Relaxed surfaces of GaSi4As (P63mc)

Miller indices refer to the conventional cell with roughly a = 3.9 Å, c = 19.1 Å. A slab's termination, or an adsorbate's site, needn't be the most stable one. Unless it was free, the lattice is the bulk crystal's, which may come from another functional.

A (0001) slab (8 As, 8 Ga and 32 Si atoms), relaxed in r2SCAN+rVV10 with the first 24 atoms held:
48
Lattice="7.7637 0 0 3.8819 6.7236 0 0 0 33.0931" pbc="T T F"
Si 3.882 2.241 12.511
Si 7.764 2.241 12.511
Si 5.823 5.603 12.511
Si 9.705 5.603 12.511
Si 1.941 1.121 13.269
Si 5.823 1.121 13.269
Si 3.882 4.482 13.269
Si 7.764 4.482 13.269
As 1.941 1.121 15.629
As 5.823 1.121 15.629
As 3.882 4.482 15.629
As 7.764 4.482 15.629
Ga 0 0 16.547
Ga 3.882 0 16.547
Ga 1.941 3.362 16.547
Ga 5.823 3.362 16.547
Si 0 0 18.962
Si 3.882 0 18.962
Si 1.941 3.362 18.962
Si 5.823 3.362 18.962
Si 1.941 1.121 19.732
Si 5.823 1.121 19.732
Si 3.882 4.482 19.732
Si 7.764 4.482 19.732
Ga 3.986 2.301 7.646
Ga 9.81 5.664 7.647
Si 3.915 0.019 9.298
Si 5.784 3.339 9.309
Si 1.974 3.381 9.298
Si 11.607 6.701 9.31
Si 7.744 2.23 10.063
Si 5.803 5.591 10.063
Si 3.896 2.249 10.238
Si 9.718 5.611 10.238
Si 1.985 1.146 22.05
Si 5.84 1.105 22.08
Si 3.877 4.505 22.08
Si 7.737 4.467 22.151
Si 7.802 2.172 22.88
Si 3.938 2.274 22.857
Si 9.686 5.592 22.883
Si 5.782 5.671 22.88
As 7.969 1.573 25.223
As 4.299 2.482 25.222
As 5.346 6.115 25.223
Ga 3.759 0.122 25.292
Ga 1.985 3.194 25.292
As 9.723 5.613 25.277
